Relaxed structures from a DFT study of SiMe2Cl2 adsorbed on bare C54-TiSi2(001)

They can include metastable forms and reference structures, such as a clean host or a free molecule. Learned potentials proposed many of the starting structures, and made any amorphous part.

A slab (C2Cl2H6Si65Ti32), relaxed in r2SCAN+rVV10 with the first 48 atoms held:
107
Lattice="12.5473 0 0 -1.763 12.492 0 0 0 27" pbc="T T F"
Si 4.962 0.254 5
Ti 2.242 0.781 5
Si 12.07 1.307 5
Si 9.447 1.816 5
Ti 6.727 2.342 5
Si 4.008 2.869 5
Si 1.384 3.377 5
Ti 11.212 3.904 5
Si 8.493 4.43 5
Si 5.869 4.939 5
Ti 3.15 5.465 5
Si 0.43 5.992 5
Si 10.354 6.5 5
Ti 7.635 7.027 5
Si 4.915 7.553 5
Si 2.292 8.062 5
Ti -0.428 8.588 5
Si 9.4 9.115 5
Si 6.776 9.623 5
Ti 4.057 10.15 5
Si 1.337 10.676 5
Si -1.286 11.184 5
Ti 8.542 11.711 5
Si 5.822 12.238 5
Ti 0 0 7.127
Si 9.828 0.527 7.127
Si 7.204 1.035 7.127
Ti 4.485 1.562 7.127
Si 1.765 2.088 7.127
Si 11.689 2.596 7.127
Ti 8.97 3.123 7.127
Si 6.25 3.65 7.127
Si 3.627 4.158 7.127
Ti 0.907 4.684 7.127
Si 10.735 5.211 7.127
Si 8.112 5.719 7.127
Ti 5.392 6.246 7.127
Si 2.673 6.773 7.127
Si 0.049 7.281 7.127
Ti 9.877 7.808 7.127
Si 7.157 8.334 7.127
Si 4.534 8.842 7.127
Ti 1.815 9.369 7.127
Si -0.905 9.896 7.127
Si 9.019 10.404 7.127
Ti 6.299 10.931 7.127
Si 3.58 11.457 7.127
Si 0.956 11.965 7.127
Ti 6.269 -0.001 9.244
Si 8.073 2.034 9.238
Ti -0.882 6.244 9.249
Si 6.285 7.337 9.239
Ti 8.093 9.369 9.246
Si 3.538 0.582 9.291
Si 0.911 1.072 9.264
Ti 10.764 1.558 9.335
Si 5.425 2.551 9.316
Ti 2.696 3.126 9.25
Si -0.04 3.704 9.295
Si 9.878 4.19 9.277
Ti 7.18 4.689 9.346
Si 4.484 5.176 9.277
Si 1.855 5.666 9.295
Si 8.937 6.818 9.314
Ti 3.597 7.809 9.338
Si 0.902 8.297 9.263
Si 10.823 8.787 9.291
Si 5.354 9.949 9.284
Si 2.721 10.439 9.263
Si 9.877 11.423 9.264
Si 7.246 11.91 9.283
Ti 0.025 10.93 9.355
Si 7.714 3.13 11.324
Si 6.649 6.256 11.331
Si 11.281 0.05 11.401
Ti 8.607 0.726 11.38
Ti 0.373 2.392 11.397
Si 10.237 3.038 11.392
Ti 9.309 5.478 11.447
Si 4.127 6.322 11.392
Ti 1.44 6.977 11.395
Ti 5.759 8.649 11.387
Si 3.076 9.322 11.396
Si 0.566 9.407 11.398
Ti 10.415 10.102 11.387
Ti 2.184 11.759 11.387
Si -0.517 12.453 11.4
Si 5.869 1.163 11.474
Si 3.139 1.945 11.469
Ti 5.057 3.879 11.451
Si 2.294 4.307 11.476
Si -0.477 5.064 11.471
Si 11.214 7.423 11.47
Si 8.498 8.198 11.475
Si 7.671 10.56 11.46
Si 4.934 11.3 11.458
H 7.514 1.749 14.054
Cl 8.728 5.394 14.139
Cl 5.504 4.171 14.15
H 9.105 2.268 14.653
C 8.032 2.282 14.856
Si 7.41 4.013 15.01
H 7.842 1.756 15.795
C 7.2 4.616 16.741
H 6.84 5.645 16.756
H 6.482 3.987 17.27
H 8.155 4.575 17.269

A slab (C2Cl2H6Si65Ti32), relaxed in r2SCAN+rVV10 with the first 48 atoms held:
107
Lattice="12.5473 0 0 -1.763 12.492 0 0 0 27" pbc="T T F"
Si 4.962 0.254 5
Ti 2.242 0.781 5
Si 12.07 1.307 5
Si 9.447 1.816 5
Ti 6.727 2.342 5
Si 4.008 2.869 5
Si 1.384 3.377 5
Ti 11.212 3.904 5
Si 8.493 4.43 5
Si 5.869 4.939 5
Ti 3.15 5.465 5
Si 0.43 5.992 5
Si 10.354 6.5 5
Ti 7.635 7.027 5
Si 4.915 7.553 5
Si 2.292 8.062 5
Ti -0.428 8.588 5
Si 9.4 9.115 5
Si 6.776 9.623 5
Ti 4.057 10.15 5
Si 1.337 10.676 5
Si -1.286 11.184 5
Ti 8.542 11.711 5
Si 5.822 12.238 5
Ti 0 0 7.127
Si 9.828 0.527 7.127
Si 7.204 1.035 7.127
Ti 4.485 1.562 7.127
Si 1.765 2.088 7.127
Si 11.689 2.596 7.127
Ti 8.97 3.123 7.127
Si 6.25 3.65 7.127
Si 3.627 4.158 7.127
Ti 0.907 4.684 7.127
Si 10.735 5.211 7.127
Si 8.112 5.719 7.127
Ti 5.392 6.246 7.127
Si 2.673 6.773 7.127
Si 0.049 7.281 7.127
Ti 9.877 7.808 7.127
Si 7.157 8.334 7.127
Si 4.534 8.842 7.127
Ti 1.815 9.369 7.127
Si -0.905 9.896 7.127
Si 9.019 10.404 7.127
Ti 6.299 10.931 7.127
Si 3.58 11.457 7.127
Si 0.956 11.965 7.127
Ti 6.269 0 9.246
Si 8.076 2.032 9.239
Ti 2.697 3.125 9.249
Si 6.289 7.335 9.238
Ti 8.093 9.37 9.244
Si 3.539 0.582 9.291
Si 0.912 1.071 9.263
Ti 10.764 1.56 9.339
Si 5.425 2.552 9.315
Si -0.04 3.703 9.295
Si 9.878 4.193 9.277
Ti 7.182 4.68 9.346
Si 4.485 5.178 9.276
Si 1.854 5.665 9.295
Ti -0.882 6.243 9.25
Si 8.937 6.819 9.316
Ti 3.598 7.811 9.334
Si 0.904 8.297 9.264
Si 10.824 8.788 9.291
Si 5.353 9.95 9.284
Si 2.723 10.437 9.264
Si 9.878 11.422 9.263
Si 7.245 11.912 9.284
Ti 0.027 10.93 9.355
Si 7.714 3.114 11.331
Si 6.647 6.237 11.322
Si 11.286 0.047 11.396
Ti 8.603 0.72 11.387
Ti 0.375 2.392 11.395
Si 10.235 3.049 11.393
Ti 5.053 3.891 11.448
Si 4.122 6.331 11.389
Ti 1.442 6.976 11.398
Ti 5.757 8.642 11.381
Si 3.083 9.318 11.401
Si 0.57 9.407 11.4
Ti 10.417 10.102 11.387
Ti 2.185 11.759 11.387
Si -0.514 12.454 11.398
Si 5.864 1.171 11.476
Si 3.149 1.946 11.47
Si 2.291 4.304 11.471
Si -0.479 5.062 11.476
Ti 9.306 5.492 11.451
Si 11.224 7.424 11.468
Si 8.496 8.206 11.471
Si 7.667 10.561 11.458
Si 4.929 11.301 11.46
Cl 5.637 3.984 14.141
Cl 8.849 5.229 14.144
H 6.906 7.698 14.106
H 5.26 7.11 14.423
C 6.287 7.119 14.796
Si 6.935 5.4 14.987
H 6.305 7.611 15.772
C 7.143 4.839 16.732
H 7.523 3.819 16.775
H 6.184 4.875 17.253
H 7.845 5.495 17.251

A slab (C2Cl2H6Si65Ti32), relaxed in r2SCAN+rVV10 with the first 48 atoms held:
107
Lattice="12.5473 0 0 -1.763 12.492 0 0 0 27" pbc="T T F"
Si 4.962 0.254 5
Ti 2.242 0.781 5
Si 12.07 1.307 5
Si 9.447 1.816 5
Ti 6.727 2.342 5
Si 4.008 2.869 5
Si 1.384 3.377 5
Ti 11.212 3.904 5
Si 8.493 4.43 5
Si 5.869 4.939 5
Ti 3.15 5.465 5
Si 0.43 5.992 5
Si 10.354 6.5 5
Ti 7.635 7.027 5
Si 4.915 7.553 5
Si 2.292 8.062 5
Ti -0.428 8.588 5
Si 9.4 9.115 5
Si 6.776 9.623 5
Ti 4.057 10.15 5
Si 1.337 10.676 5
Si -1.286 11.184 5
Ti 8.542 11.711 5
Si 5.822 12.238 5
Ti 0 0 7.127
Si 9.828 0.527 7.127
Si 7.204 1.035 7.127
Ti 4.485 1.562 7.127
Si 1.765 2.088 7.127
Si 11.689 2.596 7.127
Ti 8.97 3.123 7.127
Si 6.25 3.65 7.127
Si 3.627 4.158 7.127
Ti 0.907 4.684 7.127
Si 10.735 5.211 7.127
Si 8.112 5.719 7.127
Ti 5.392 6.246 7.127
Si 2.673 6.773 7.127
Si 0.049 7.281 7.127
Ti 9.877 7.808 7.127
Si 7.157 8.334 7.127
Si 4.534 8.842 7.127
Ti 1.815 9.369 7.127
Si -0.905 9.896 7.127
Si 9.019 10.404 7.127
Ti 6.299 10.931 7.127
Si 3.58 11.457 7.127
Si 0.956 11.965 7.127
Ti 6.269 -0.001 9.244
Si 8.074 2.034 9.238
Ti -0.882 6.244 9.249
Si 6.285 7.337 9.239
Ti 8.093 9.369 9.246
Si 3.538 0.582 9.291
Si 0.911 1.072 9.264
Ti 10.764 1.558 9.335
Si 5.425 2.551 9.316
Ti 2.697 3.126 9.25
Si -0.039 3.704 9.295
Si 9.878 4.19 9.276
Ti 7.18 4.689 9.346
Si 4.484 5.176 9.277
Si 1.855 5.665 9.295
Si 8.937 6.818 9.314
Ti 3.597 7.809 9.338
Si 0.903 8.297 9.263
Si 10.823 8.787 9.291
Si 5.354 9.949 9.284
Si 2.721 10.439 9.263
Si 9.877 11.423 9.264
Si 7.246 11.911 9.283
Ti 0.025 10.93 9.355
Si 7.714 3.13 11.323
Si 6.648 6.256 11.331
Si 11.281 0.051 11.4
Ti 8.607 0.726 11.38
Ti 0.374 2.393 11.397
Si 10.238 3.038 11.391
Ti 9.309 5.479 11.447
Si 4.127 6.321 11.393
Ti 1.44 6.977 11.395
Ti 5.759 8.649 11.387
Si 3.077 9.322 11.396
Si 0.566 9.407 11.398
Ti 10.415 10.102 11.387
Ti 2.184 11.759 11.387
Si -0.517 12.454 11.4
Si 5.869 1.163 11.474
Si 3.14 1.945 11.469
Ti 5.057 3.879 11.451
Si 2.295 4.306 11.477
Si -0.476 5.064 11.471
Si 11.215 7.423 11.47
Si 8.498 8.198 11.475
Si 7.67 10.56 11.459
Si 4.934 11.3 11.458
H 7.522 1.739 14.058
Cl 8.736 5.4 14.133
Cl 5.517 4.165 14.152
H 9.126 2.275 14.605
C 8.059 2.282 14.84
Si 7.428 4.009 15.002
H 7.903 1.761 15.789
C 7.223 4.604 16.736
H 6.86 5.632 16.758
H 6.51 3.971 17.267
H 8.181 4.564 17.259

A slab (C2Cl2H6Si65Ti32), relaxed in r2SCAN+rVV10 with the first 48 atoms held:
107
Lattice="12.5473 0 0 -1.763 12.492 0 0 0 27" pbc="T T F"
Si 4.962 0.254 5
Ti 2.242 0.781 5
Si 12.07 1.307 5
Si 9.447 1.816 5
Ti 6.727 2.342 5
Si 4.008 2.869 5
Si 1.384 3.377 5
Ti 11.212 3.904 5
Si 8.493 4.43 5
Si 5.869 4.939 5
Ti 3.15 5.465 5
Si 0.43 5.992 5
Si 10.354 6.5 5
Ti 7.635 7.027 5
Si 4.915 7.553 5
Si 2.292 8.062 5
Ti -0.428 8.588 5
Si 9.4 9.115 5
Si 6.776 9.623 5
Ti 4.057 10.15 5
Si 1.337 10.676 5
Si -1.286 11.184 5
Ti 8.542 11.711 5
Si 5.822 12.238 5
Ti 0 0 7.127
Si 9.828 0.527 7.127
Si 7.204 1.035 7.127
Ti 4.485 1.562 7.127
Si 1.765 2.088 7.127
Si 11.689 2.596 7.127
Ti 8.97 3.123 7.127
Si 6.25 3.65 7.127
Si 3.627 4.158 7.127
Ti 0.907 4.684 7.127
Si 10.735 5.211 7.127
Si 8.112 5.719 7.127
Ti 5.392 6.246 7.127
Si 2.673 6.773 7.127
Si 0.049 7.281 7.127
Ti 9.877 7.808 7.127
Si 7.157 8.334 7.127
Si 4.534 8.842 7.127
Ti 1.815 9.369 7.127
Si -0.905 9.896 7.127
Si 9.019 10.404 7.127
Ti 6.299 10.931 7.127
Si 3.58 11.457 7.127
Si 0.956 11.965 7.127
Si 8.068 2.055 9.249
Si 9.879 4.196 9.24
Ti -0.879 6.247 9.243
Ti 8.086 9.368 9.24
Si 9.893 11.405 9.243
Ti 4.529 12.482 9.239
Si 3.556 0.542 9.256
Si 0.902 1.077 9.294
Si 5.417 2.543 9.317
Ti 2.702 3.127 9.314
Si -0.026 3.681 9.345
Si 4.49 5.177 9.287
Si 1.844 5.685 9.284
Si 8.935 6.823 9.285
Si 6.291 7.327 9.252
Ti 3.601 7.81 9.314
Si 0.898 8.308 9.259
Si 10.822 8.794 9.283
Si 5.353 9.933 9.287
Si 2.741 10.421 9.261
Ti 0.026 10.921 9.323
Si 7.247 11.914 9.288
Ti 10.754 1.558 9.359
Ti 7.182 4.684 9.356
Si 3.265 1.762 11.342
Si 10.239 3.113 11.343
Si 9.472 12.474 11.346
Ti 8.577 0.73 11.377
Si 7.719 3.156 11.362
Ti 9.353 5.51 11.378
Si 6.647 6.237 11.359
Si 4.08 6.345 11.387
Ti 1.426 6.99 11.384
Si 11.214 7.47 11.428
Si 8.534 8.163 11.441
Ti 5.771 8.637 11.401
Si 3.085 9.272 11.384
Si 0.563 9.448 11.378
Ti 10.409 10.098 11.397
Si 4.929 11.276 11.445
Ti 2.21 11.729 11.39
Si -0.518 12.379 11.386
Si 5.883 1.154 11.466
Ti 5.037 3.869 11.494
Si -0.456 5.081 11.471
Si 7.652 10.547 11.46
Ti 0.36 2.349 11.565
Si 2.301 4.306 11.58
Cl -0.175 2.359 13.815
Si 3.025 3.659 13.785
Cl 5.222 4.072 13.965
H 3.946 1.434 14.362
H 2.173 1.414 14.509
H 2.598 5.994 14.502
C 3.07 2.005 14.675
H 1.259 4.912 14.934
C 2.347 5.005 14.893
H 3.159 2.209 15.747
H 2.748 4.921 15.906

A slab (C2Cl2H6Si65Ti32), relaxed in r2SCAN+rVV10 with the first 48 atoms held:
107
Lattice="12.5473 0 0 -1.763 12.492 0 0 0 27" pbc="T T F"
Si 4.962 0.254 5
Ti 2.242 0.781 5
Si 12.07 1.307 5
Si 9.447 1.816 5
Ti 6.727 2.342 5
Si 4.008 2.869 5
Si 1.384 3.377 5
Ti 11.212 3.904 5
Si 8.493 4.43 5
Si 5.869 4.939 5
Ti 3.15 5.465 5
Si 0.43 5.992 5
Si 10.354 6.5 5
Ti 7.635 7.027 5
Si 4.915 7.553 5
Si 2.292 8.062 5
Ti -0.428 8.588 5
Si 9.4 9.115 5
Si 6.776 9.623 5
Ti 4.057 10.15 5
Si 1.337 10.676 5
Si -1.286 11.184 5
Ti 8.542 11.711 5
Si 5.822 12.238 5
Ti 0 0 7.127
Si 9.828 0.527 7.127
Si 7.204 1.035 7.127
Ti 4.485 1.562 7.127
Si 1.765 2.088 7.127
Si 11.689 2.596 7.127
Ti 8.97 3.123 7.127
Si 6.25 3.65 7.127
Si 3.627 4.158 7.127
Ti 0.907 4.684 7.127
Si 10.735 5.211 7.127
Si 8.112 5.719 7.127
Ti 5.392 6.246 7.127
Si 2.673 6.773 7.127
Si 0.049 7.281 7.127
Ti 9.877 7.808 7.127
Si 7.157 8.334 7.127
Si 4.534 8.842 7.127
Ti 1.815 9.369 7.127
Si -0.905 9.896 7.127
Si 9.019 10.404 7.127
Ti 6.299 10.931 7.127
Si 3.58 11.457 7.127
Si 0.956 11.965 7.127
Ti 10.759 1.564 9.243
Si 0.008 3.614 9.248
Ti 7.198 4.677 9.245
Ti 0.02 10.949 9.239
Si 7.207 11.995 9.246
Ti 6.275 0.003 9.305
Si 3.558 0.517 9.26
Si 0.944 1.006 9.287
Si 8.024 2.122 9.293
Si 5.416 2.613 9.263
Ti 2.693 3.121 9.301
Si 9.92 4.104 9.283
Si 4.459 5.212 9.261
Si 1.809 5.753 9.291
Ti 11.65 6.259 9.348
Si 8.954 6.756 9.273
Si 6.332 7.239 9.315
Ti 3.604 7.806 9.318
Si 0.872 8.372 9.327
Si 10.809 8.873 9.268
Si 5.39 9.876 9.279
Si 2.737 10.406 9.253
Si 9.843 11.503 9.288
Ti 8.088 9.348 9.393
Si -0.368 4.731 11.345
Si 3.023 9.234 11.344
Si 7.577 10.891 11.338
Si 11.222 0.37 11.45
Ti 8.45 0.804 11.402
Si 5.763 1.433 11.372
Si 3.211 1.686 11.373
Ti 0.533 2.327 11.405
Ti 4.906 3.901 11.404
Si 2.201 4.566 11.372
Ti 9.489 5.418 11.365
Si 6.808 5.884 11.446
Si 4.168 6.374 11.365
Si 11.087 7.745 11.387
Si 0.423 9.742 11.444
Ti 10.315 10.231 11.397
Si 5.009 11.05 11.373
Ti 2.298 11.71 11.395
Si -0.4 12.189 11.423
Si 10.306 2.749 11.457
Si 7.622 3.473 11.453
Ti 5.82 8.557 11.481
Ti 1.324 7.06 11.574
Si 8.564 7.916 11.578
Cl 1.262 7.074 13.849
Si 8.21 8.325 13.849
Cl 6.045 8.608 14.038
H 8.608 10.776 14.189
H 8.029 5.948 14.537
H 10.053 9.803 14.534
C 8.961 9.847 14.639
H 9.624 6.63 14.918
C 8.548 6.832 14.914
H 8.744 9.882 15.71
H 8.233 7.007 15.946

A slab (C2Cl2H6Si65Ti32), relaxed in rev-vdW-DF2 with the first 48 atoms held:
107
Lattice="12.6175 0 0 -1.7729 12.5619 0 0 0 27.1512" pbc="T T F"
Si 4.99 0.255 5.028
Ti 2.255 0.785 5.028
Si 12.138 1.314 5.028
Si 9.5 1.826 5.028
Ti 6.765 2.355 5.028
Si 4.03 2.885 5.028
Si 1.392 3.396 5.028
Ti 11.275 3.926 5.028
Si 8.541 4.455 5.028
Si 5.902 4.967 5.028
Ti 3.168 5.496 5.028
Si 0.432 6.026 5.028
Si 10.412 6.536 5.028
Ti 7.678 7.066 5.028
Si 4.942 7.595 5.028
Si 2.305 8.107 5.028
Ti -0.43 8.636 5.028
Si 9.453 9.166 5.028
Si 6.814 9.677 5.028
Ti 4.08 10.207 5.028
Si 1.344 10.736 5.028
Si -1.293 11.247 5.028
Ti 8.59 11.777 5.028
Si 5.855 12.306 5.028
Ti 0 0 7.167
Si 9.883 0.53 7.167
Si 7.244 1.041 7.167
Ti 4.51 1.571 7.167
Si 1.775 2.1 7.167
Si 11.755 2.611 7.167
Ti 9.02 3.141 7.167
Si 6.285 3.67 7.167
Si 3.647 4.181 7.167
Ti 0.912 4.71 7.167
Si 10.795 5.24 7.167
Si 8.157 5.751 7.167
Ti 5.422 6.281 7.167
Si 2.688 6.811 7.167
Si 0.049 7.322 7.167
Ti 9.932 7.852 7.167
Si 7.197 8.381 7.167
Si 4.559 8.892 7.167
Ti 1.825 9.421 7.167
Si -0.91 9.951 7.167
Si 9.069 10.462 7.167
Ti 6.334 10.992 7.167
Si 3.6 11.521 7.167
Si 0.961 12.032 7.167
Ti 6.304 -0.001 9.296
Si 3.565 0.581 9.342
Si 0.913 1.071 9.317
Si 8.123 2.052 9.291
Ti 2.712 3.144 9.303
Si -0.033 3.721 9.344
Si 9.931 4.206 9.33
Si 4.512 5.212 9.331
Si 1.858 5.7 9.343
Ti 11.73 6.279 9.302
Si 6.315 7.373 9.291
Si 0.91 8.35 9.316
Si 10.877 8.841 9.341
Ti 8.139 9.421 9.297
Si 5.39 10.002 9.332
Si 2.732 10.492 9.316
Si 9.936 11.493 9.317
Si 7.281 11.98 9.332
Ti 10.825 1.566 9.378
Si 5.448 2.567 9.367
Ti 7.22 4.716 9.388
Si 8.995 6.852 9.364
Ti 3.616 7.853 9.382
Ti 0.025 10.992 9.399
Ti 8.649 0.736 11.433
Si 7.75 3.166 11.386
Si 6.692 6.277 11.394
Ti 1.439 7.023 11.448
Ti 5.797 8.692 11.441
Ti 10.463 10.165 11.442
Ti 2.205 11.818 11.442
Si 11.34 0.072 11.466
Si 5.893 1.172 11.542
Si 3.177 1.95 11.533
Ti 0.385 2.399 11.451
Si 10.304 3.031 11.459
Ti 5.08 3.909 11.504
Si 2.288 4.346 11.537
Si -0.463 5.079 11.531
Ti 9.367 5.5 11.499
Si 4.141 6.378 11.46
Si 11.258 7.472 11.533
Si 8.557 8.236 11.54
Si 3.098 9.353 11.462
Si 0.559 9.478 11.464
Si 7.697 10.629 11.521
Si 4.978 11.353 11.52
Si -0.509 12.505 11.466
H 7.534 1.755 14.1
Cl 5.522 4.207 14.184
Cl 8.786 5.429 14.171
H 9.146 2.283 14.678
C 8.068 2.297 14.898
Si 7.448 4.041 15.047
H 7.888 1.777 15.852
C 7.236 4.663 16.783
H 6.875 5.7 16.789
H 6.51 4.034 17.32
H 8.198 4.622 17.315

A slab (C2Cl2H6Si65Ti32), relaxed in vdW-DF2 with the first 48 atoms held:
107
Lattice="12.8861 0 0 -1.8106 12.8293 0 0 0 27.729" pbc="T T F"
Si 5.096 0.261 5.135
Ti 2.303 0.802 5.135
Si 12.396 1.342 5.135
Si 9.702 1.865 5.135
Ti 6.909 2.405 5.135
Si 4.116 2.946 5.135
Si 1.421 3.468 5.135
Ti 11.515 4.009 5.135
Si 8.722 4.55 5.135
Si 6.028 5.072 5.135
Ti 3.235 5.613 5.135
Si 0.442 6.154 5.135
Si 10.634 6.676 5.135
Ti 7.841 7.217 5.135
Si 5.048 7.757 5.135
Si 2.354 8.28 5.135
Ti -0.44 8.82 5.135
Si 9.654 9.361 5.135
Si 6.959 9.883 5.135
Ti 4.166 10.424 5.135
Si 1.373 10.964 5.135
Si -1.321 11.486 5.135
Ti 8.773 12.027 5.135
Si 5.979 12.568 5.135
Ti 0 0 7.319
Si 10.093 0.541 7.319
Si 7.399 1.063 7.319
Ti 4.606 1.604 7.319
Si 1.813 2.144 7.319
Si 12.005 2.666 7.319
Ti 9.212 3.207 7.319
Si 6.419 3.749 7.319
Si 3.725 4.27 7.319
Ti 0.931 4.811 7.319
Si 11.025 5.352 7.319
Si 8.331 5.873 7.319
Ti 5.538 6.415 7.319
Si 2.745 6.956 7.319
Si 0.05 7.478 7.319
Ti 10.144 8.019 7.319
Si 7.35 8.559 7.319
Si 4.656 9.081 7.319
Ti 1.864 9.622 7.319
Si -0.929 10.163 7.319
Si 9.262 10.685 7.319
Ti 6.469 11.226 7.319
Si 3.677 11.766 7.319
Si 0.982 12.288 7.319
Si 0.866 1.116 9.433
Si 8.41 2.09 9.446
Si 6.339 7.533 9.448
Si 0.993 8.51 9.429
Si 3.784 0.508 9.488
Si 5.407 2.712 9.513
Si -0.064 3.839 9.476
Ti 7.374 4.811 9.507
Si 1.923 5.783 9.473
Si 9.343 6.909 9.513
Si 10.965 9.116 9.489
Si 5.444 10.232 9.514
Si 2.805 10.646 9.529
Ti 0.025 11.227 9.538
Si 10.134 11.807 9.533
Si 7.496 12.212 9.51
Ti 6.454 0.034 9.581
Ti 11.093 1.581 9.575
Ti 2.76 3.177 9.582
Si 10.138 4.221 9.557
Si 4.612 5.402 9.551
Ti -0.898 6.444 9.576
Ti 3.654 8.042 9.57
Ti 8.296 9.581 9.58
Si 7.08 2.725 11.332
Si 7.678 6.9 11.325
Si 2.109 0.474 11.444
Si -0.227 9.179 11.444
Ti 8.801 0.736 11.6
Ti 0.414 2.491 11.573
Ti 1.452 7.144 11.564
Ti 5.942 8.873 11.614
Ti 10.402 10.36 11.637
Ti 2.53 12.087 11.633
Si 10.3 2.963 11.692
Ti 4.922 4.047 11.695
Si 2.18 4.671 11.716
Si -0.305 4.97 11.715
Ti 9.842 5.574 11.713
Si 4.429 6.653 11.682
Si 12.296 0.106 11.761
Si 2.468 9.519 11.755
Si 7.703 11.089 11.756
Si 5.23 11.348 11.755
Si 6.341 0.655 12.515
Si 2.926 2.566 12.514
Si 11.834 7.087 12.486
Si 8.397 8.961 12.541
H 8.43 2.269 14.487
Cl 9.13 5.578 14.545
Cl 5.81 4.59 14.555
C 8.242 2.603 15.508
Si 7.677 4.379 15.538
H 7.481 1.953 15.948
H 9.169 2.507 16.081
C 7.463 5.134 17.235
H 7.146 6.175 17.16
H 6.708 4.58 17.798
H 8.407 5.096 17.783

A slab (C2Cl2H6Si65Ti32), relaxed in optB88-vdW with the first 48 atoms held:
107
Lattice="12.6778 0 0 -1.7814 12.6219 0 0 0 27.2808" pbc="T T F"
Si 5.014 0.257 5.052
Ti 2.265 0.789 5.052
Si 12.195 1.321 5.052
Si 9.545 1.835 5.052
Ti 6.797 2.366 5.052
Si 4.05 2.899 5.052
Si 1.398 3.412 5.052
Ti 11.329 3.945 5.052
Si 8.581 4.476 5.052
Si 5.93 4.99 5.052
Ti 3.183 5.522 5.052
Si 0.434 6.054 5.052
Si 10.462 6.568 5.052
Ti 7.714 7.1 5.052
Si 4.966 7.632 5.052
Si 2.316 8.146 5.052
Ti -0.433 8.677 5.052
Si 9.498 9.21 5.052
Si 6.847 9.723 5.052
Ti 4.099 10.256 5.052
Si 1.351 10.787 5.052
Si -1.299 11.3 5.052
Ti 8.631 11.833 5.052
Si 5.883 12.365 5.052
Ti 0 0 7.201
Si 9.93 0.532 7.201
Si 7.279 1.046 7.201
Ti 4.532 1.578 7.201
Si 1.783 2.11 7.201
Si 11.811 2.623 7.201
Ti 9.063 3.156 7.201
Si 6.315 3.688 7.201
Si 3.665 4.201 7.201
Ti 0.916 4.733 7.201
Si 10.847 5.265 7.201
Si 8.196 5.779 7.201
Ti 5.448 6.311 7.201
Si 2.701 6.843 7.201
Si 0.049 7.357 7.201
Ti 9.98 7.889 7.201
Si 7.231 8.421 7.201
Si 4.581 8.934 7.201
Ti 1.834 9.466 7.201
Si -0.914 9.999 7.201
Si 9.113 10.512 7.201
Ti 6.364 11.045 7.201
Si 3.617 11.576 7.201
Si 0.966 12.089 7.201
Ti 6.334 0 9.332
Si 8.167 2.062 9.329
Ti 2.724 3.159 9.338
Ti 11.786 6.308 9.337
Si 6.342 7.408 9.33
Ti 8.178 9.466 9.331
Si 3.582 0.593 9.381
Si 0.915 1.077 9.358
Ti 10.877 1.573 9.432
Si 5.472 2.571 9.41
Si -0.034 3.749 9.385
Si 9.975 4.229 9.37
Ti 7.255 4.738 9.438
Si 4.537 5.235 9.37
Si 1.868 5.719 9.384
Si 9.038 6.894 9.407
Ti 3.633 7.893 9.432
Si 0.918 8.389 9.357
Si 10.93 8.873 9.381
Si 5.415 10.058 9.37
Si 2.74 10.545 9.357
Si 9.99 11.544 9.357
Si 7.316 12.028 9.367
Ti 0.026 11.044 9.45
Si 7.786 3.151 11.439
Si 6.72 6.328 11.444
Si 11.409 0.036 11.518
Ti 8.708 0.729 11.458
Ti 0.37 2.416 11.48
Si 10.332 3.075 11.509
Ti 5.117 3.926 11.534
Ti 9.396 5.531 11.531
Si 4.176 6.386 11.505
Ti 1.462 7.051 11.48
Ti 5.81 8.738 11.471
Si 3.102 9.429 11.516
Si 0.571 9.497 11.518
Ti 10.526 10.202 11.472
Ti 2.208 11.887 11.473
Si -0.517 12.592 11.519
Si 5.943 1.146 11.615
Si 3.184 1.989 11.6
Si 2.304 4.332 11.607
Si -0.468 5.135 11.601
Si 11.319 7.476 11.601
Si 8.58 8.311 11.606
Si 7.736 10.662 11.581
Si 5.001 11.423 11.581
H 8.054 2.044 14.109
Cl 5.557 4.254 14.26
Cl 8.819 5.49 14.25
C 8.089 2.439 15.132
Si 7.454 4.176 15.186
H 9.126 2.403 15.49
H 7.463 1.802 15.771
H 6.832 5.92 16.818
C 7.198 4.89 16.88
H 6.465 4.29 17.432
H 8.144 4.887 17.434

The free adsorbate (C2Cl2H6Si), relaxed in optB88-vdW:
11
C2Cl2H6Si
Si 0.209 -0.345 0.477
C 0.984 -0.384 -1.21
H 0.25 -0.708 -1.957
H 1.347 0.614 -1.484
H 1.831 -1.077 -1.233
C -1.24 0.807 0.627
H -0.932 1.834 0.399
H -1.651 0.786 1.641
H -2.031 0.514 -0.074
Cl 1.652 0.222 1.854
Cl -0.418 -2.263 0.958
